Relaxed structures from a DFT study of Ru(CH3CH) adsorbed on Ru(0001)

They can include metastable forms and reference structures, such as a clean host or a free molecule. Learned potentials proposed many of the starting structures, and made any amorphous part.

A slab (C2H4Ru65), relaxed in rev-vdW-DF2 with the first 32 atoms held:
71
Lattice="10.8425 0 0 -5.4212 9.3898 0 0 0 22.5" pbc="T T F"
Ru 0 1.565 6
Ru 2.711 1.565 6
Ru 5.421 1.565 6
Ru 8.132 1.565 6
Ru -1.355 3.912 6
Ru 1.355 3.912 6
Ru 4.066 3.912 6
Ru 6.777 3.912 6
Ru -2.711 6.26 6
Ru 0 6.26 6
Ru 2.711 6.26 6
Ru 5.421 6.26 6
Ru -4.066 8.607 6
Ru -1.355 8.607 6
Ru 1.355 8.607 6
Ru 4.066 8.607 6
Ru 1.355 0.783 8.138
Ru 4.066 0.783 8.138
Ru 6.777 0.783 8.138
Ru 9.487 0.783 8.138
Ru 0 3.13 8.138
Ru 2.711 3.13 8.138
Ru 5.421 3.13 8.138
Ru 8.132 3.13 8.138
Ru -1.355 5.477 8.138
Ru 1.355 5.477 8.138
Ru 4.066 5.477 8.138
Ru 6.777 5.477 8.138
Ru -2.711 7.825 8.138
Ru 0 7.825 8.138
Ru 2.711 7.825 8.138
Ru 5.421 7.825 8.138
Ru 0.005 1.555 10.254
Ru 2.719 1.568 10.254
Ru 5.427 1.56 10.27
Ru 8.136 1.567 10.258
Ru -1.334 3.906 10.275
Ru 1.347 3.906 10.272
Ru 4.079 3.917 10.275
Ru 6.777 3.913 10.276
Ru -2.704 6.257 10.274
Ru 0.006 6.26 10.262
Ru 2.715 6.255 10.275
Ru 5.428 6.253 10.27
Ru -4.065 8.606 10.27
Ru -1.35 8.61 10.264
Ru 1.359 8.611 10.265
Ru 4.073 8.603 10.264
Ru 4.049 0.787 12.334
Ru 6.793 0.783 12.336
Ru 2.749 3.147 12.324
Ru 5.42 3.122 12.331
Ru 8.103 3.143 12.33
Ru -1.357 5.5 12.325
Ru 1.363 5.49 12.33
Ru 4.065 5.486 12.33
Ru 6.782 5.491 12.328
Ru -2.716 7.837 12.334
Ru 0.003 7.826 12.326
Ru 2.709 7.834 12.335
Ru 1.47 0.73 12.392
Ru 9.369 0.712 12.396
Ru 0.002 3.239 12.441
Ru 5.421 7.81 12.351
Ru -0.004 1.33 14.153
C -0.035 3.309 14.529
H 8.659 3.479 14.96
H 0.936 3.62 14.961
C -1.205 3.831 15.334
H -1.231 4.938 15.308
H -1.125 3.539 16.399

A slab (C2H4Ru65), relaxed in rev-vdW-DF2 with the first 32 atoms held:
71
Lattice="10.8425 0 0 -5.4212 9.3898 0 0 0 22.5" pbc="T T F"
Ru 0 1.565 6
Ru 2.711 1.565 6
Ru 5.421 1.565 6
Ru 8.132 1.565 6
Ru -1.355 3.912 6
Ru 1.355 3.912 6
Ru 4.066 3.912 6
Ru 6.777 3.912 6
Ru -2.711 6.26 6
Ru 0 6.26 6
Ru 2.711 6.26 6
Ru 5.421 6.26 6
Ru -4.066 8.607 6
Ru -1.355 8.607 6
Ru 1.355 8.607 6
Ru 4.066 8.607 6
Ru 1.355 0.783 8.138
Ru 4.066 0.783 8.138
Ru 6.777 0.783 8.138
Ru 9.487 0.783 8.138
Ru 0 3.13 8.138
Ru 2.711 3.13 8.138
Ru 5.421 3.13 8.138
Ru 8.132 3.13 8.138
Ru -1.355 5.477 8.138
Ru 1.355 5.477 8.138
Ru 4.066 5.477 8.138
Ru 6.777 5.477 8.138
Ru -2.711 7.825 8.138
Ru 0 7.825 8.138
Ru 2.711 7.825 8.138
Ru 5.421 7.825 8.138
Ru 0.002 1.561 10.264
Ru 2.716 1.563 10.265
Ru 5.424 1.559 10.252
Ru 8.133 1.561 10.256
Ru -1.364 3.909 10.277
Ru 1.363 3.913 10.273
Ru 4.083 3.895 10.267
Ru 6.781 3.907 10.258
Ru -2.696 6.261 10.255
Ru 0.012 6.255 10.274
Ru 2.713 6.261 10.283
Ru 5.423 6.261 10.259
Ru -4.068 8.601 10.265
Ru -1.349 8.61 10.267
Ru 1.362 8.593 10.275
Ru 4.074 8.605 10.27
Ru 1.353 0.78 12.321
Ru 4.074 0.797 12.326
Ru 6.772 0.76 12.322
Ru 9.466 0.81 12.334
Ru -0.016 3.131 12.332
Ru 2.682 3.109 12.331
Ru -1.337 5.475 12.35
Ru 1.342 5.471 12.332
Ru -2.708 7.835 12.328
Ru -0.006 7.828 12.33
Ru 2.717 7.837 12.33
Ru 5.433 7.836 12.334
Ru 5.348 3.093 12.438
Ru 8.199 3.067 12.392
Ru 4.038 5.449 12.375
Ru 6.812 5.653 12.386
C 4.856 4.015 14.218
Ru 6.905 4.183 14.169
H 4.505 5.127 14.255
H 3.073 3.269 15.218
C 4.169 3.299 15.37
H 4.516 2.26 15.457
H 4.346 3.817 16.329
